Relaxed surfaces of ErNi2Si2 (I4/mmm)

Miller indices refer to the conventional cell with roughly a = 3.9 Å, c = 9.5 Å. A slab's termination, or an adsorbate's site, needn't be the most stable one. Unless it was free, the lattice is the bulk crystal's, which may come from another functional.

A (103) slab (6 Er, 12 Ni and 12 Si atoms), relaxed in r2SCAN:
30
Lattice="3.9183 0 0 -1.9591 7.5413 0 0 0 28.7831" pbc="T T F"
Ni 1.959 1.375 7.968
Si 0 6.683 7.968
Si 0 2.286 8.428
Er 1.959 4.533 8.363
Ni 1.959 7.485 8.813
Ni 0 5.969 10.121
Si 0 3.693 10.416
Er 1.959 1.439 10.711
Si 1.959 6.69 10.989
Ni 1.959 4.422 11.322
Ni 0 2.905 12.567
Si 0 0.653 12.857
Er 0 5.905 13.16
Si 1.959 3.643 13.464
Ni 1.959 1.379 13.786
Ni 1.959 7.411 14.998
Si 1.959 5.146 15.319
Er 0 2.884 15.623
Si 1.959 0.595 15.926
Ni 0 5.884 16.216
Ni 1.959 4.367 17.461
Si 1.959 2.099 17.794
Er 1.959 7.351 18.072
Si 0 5.096 18.367
Ni 0 2.821 18.662
Ni 1.959 1.304 19.97
Er 1.959 4.256 20.42
Si 0 6.504 20.355
Si 0 2.107 20.815
Ni 1.959 7.415 20.815

A (001) slab (3 Er, 6 Ni and 6 Si atoms), relaxed in r2SCAN with the first 5 atoms held:
15
Lattice="3.9183 0 0 0 3.9183 0 0 0 28.2578" pbc="T T F"
Er 1.959 1.959 12.365
Si 0 0 13.563
Ni 1.959 0 14.728
Ni 0 1.959 14.728
Si 1.959 1.959 15.893
Er 0 0 7.938
Si 1.959 1.959 8.774
Ni 1.959 0 9.994
Ni 0 1.959 9.994
Si 0 0 11.192
Er 0 0 17.036
Si 1.959 1.959 18.29
Ni 1.959 0 19.442
Ni 0 1.959 19.442
Si 0 0 20.487

A (104) slab (11 Er, 22 Ni and 22 Si atoms), relaxed in r2SCAN with the first 20 atoms held:
55
Lattice="3.9183 0 0 0 18.3018 0 0 0 26.408" pbc="T T F"
Ni 1.959 7.015 11.687
Si 1.959 9.295 11.672
Er 0 11.591 11.687
Si 1.959 13.887 11.701
Ni 1.959 16.166 11.687
Er 1.959 0.762 12.698
Si 0 3.059 12.712
Ni 0 5.338 12.698
Ni 0 14.489 12.698
Si 0 16.768 12.684
Ni 1.959 3.66 13.71
Si 1.959 5.939 13.696
Er 0 8.235 13.71
Si 1.959 10.532 13.724
Ni 1.959 12.811 13.71
Ni 0 1.982 14.721
Ni 0 11.133 14.721
Si 0 13.412 14.707
Er 1.959 15.709 14.721
Si 0 18.005 14.736
Si 1.959 2.25 7.678
Er 0 0.173 7.91
Ni 1.959 4.47 7.934
Si 0 5.307 8.517
Ni 0 2.948 8.605
Si 0 9.705 8.659
Er 1.959 7.523 8.778
Ni 0 11.92 8.947
Si 1.959 12.743 9.548
Ni 1.959 10.382 9.617
Si 1.959 17.182 9.608
Ni 1.959 1.19 9.719
Er 0 14.98 9.782
Si 0 1.84 10.653
Er 1.959 4.125 10.668
Si 0 6.416 10.68
Ni 0 8.71 10.701
Ni 0 17.831 10.676
Ni 1.959 0.305 15.693
Si 1.959 2.592 15.73
Er 0 4.845 15.706
Si 1.959 7.167 15.754
Ni 1.959 9.46 15.776
Er 1.959 12.305 16.631
Ni 0 7.828 16.694
Si 0 10.098 16.755
Ni 0 16.909 16.787
Si 0 14.545 16.872
Ni 1.959 15.375 17.466
Er 0 1.475 17.631
Si 1.959 17.591 17.717
Ni 1.959 6.042 17.753
Si 1.959 3.696 17.9
Ni 0 4.518 18.499
Si 0 6.702 18.573

A (112) slab (6 Er, 12 Ni and 12 Si atoms), relaxed in r2SCAN:
30
Lattice="5.4776 0 0 0 5.5413 0 0 0 28.4423" pbc="T T F"
Si 3.031 0 7.638
Er 4.105 2.771 8.288
Ni 1.38 1.314 8.378
Ni 1.38 4.228 8.378
Si 5.077 0 8.798
Si 1.644 2.771 10.034
Ni 5.417 1.381 10.623
Ni 5.417 4.16 10.623
Er 2.688 0 10.672
Si 3.714 2.771 11.233
Si 0.253 0 12.419
Ni 4.027 1.38 13.008
Er 1.28 2.771 13.022
Ni 4.027 4.161 13.008
Si 2.318 0 13.648
Si 4.305 2.771 14.794
Er 5.343 0 15.42
Ni 2.596 1.391 15.435
Ni 2.596 4.15 15.435
Si 0.893 2.771 16.023
Si 2.909 0 17.209
Ni 1.206 1.389 17.82
Er 3.935 2.771 17.771
Ni 1.206 4.152 17.82
Si 4.979 0 18.409
Si 1.546 2.771 19.644
Ni 5.243 1.457 20.064
Ni 5.243 4.084 20.064
Er 2.518 0 20.154
Si 3.593 2.771 20.805

A (105) slab (12 Er, 24 Ni and 24 Si atoms), relaxed in r2SCAN:
60
Lattice="3.9183 0 0 0 21.7516 0 0 0 25.4943" pbc="T T F"
Er 0 0.127 7.906
Si 1.959 2.214 7.856
Si 0 13.123 8.027
Ni 1.959 4.393 8.349
Ni 0 15.294 8.315
Ni 0 2.82 8.876
Ni 1.959 13.701 8.92
Si 0 5.187 8.992
Si 1.959 16.04 9.016
Er 1.959 7.37 9.454
Er 0 18.254 9.459
Si 1.959 20.456 9.479
Si 0 9.589 9.572
Ni 1.959 0.998 9.806
Ni 0 11.845 9.809
Ni 1.959 10.134 10.583
Ni 0 20.985 10.619
Si 0 1.534 10.825
Si 1.959 12.406 10.806
Er 1.959 3.816 11.034
Er 0 14.732 11.091
Si 0 6.08 11.249
Si 1.959 16.963 11.251
Ni 0 8.351 11.494
Ni 1.959 19.258 11.455
Ni 1.959 6.588 12.306
Ni 0 17.482 12.303
Si 1.959 8.872 12.505
Si 0 19.755 12.548
Er 1.959 0.274 12.706
Er 0 11.178 12.788
Si 1.959 13.449 12.946
Si 0 2.581 12.989
Ni 0 4.864 13.188
Ni 1.959 15.722 13.192
Ni 1.959 3.102 14
Ni 0 13.946 14.039
Si 1.959 5.373 14.245
Si 0 16.242 14.243
Er 1.959 18.472 14.404
Er 0 7.637 14.46
Si 1.959 9.918 14.67
Si 0 20.798 14.689
Ni 0 1.319 14.911
Ni 1.959 12.22 14.875
Ni 0 10.455 15.688
Ni 1.959 21.359 15.685
Si 1.959 1.864 15.922
Er 0 4.083 16.04
Si 0 12.749 16.016
Er 1.959 14.951 16.036
Si 1.959 6.266 16.503
Si 0 17.164 16.478
Ni 1.959 8.633 16.618
Ni 0 19.503 16.575
Ni 0 7.059 17.145
Ni 1.959 17.91 17.179
Si 1.959 20.081 17.467
Si 0 9.239 17.638
Er 1.959 11.325 17.589
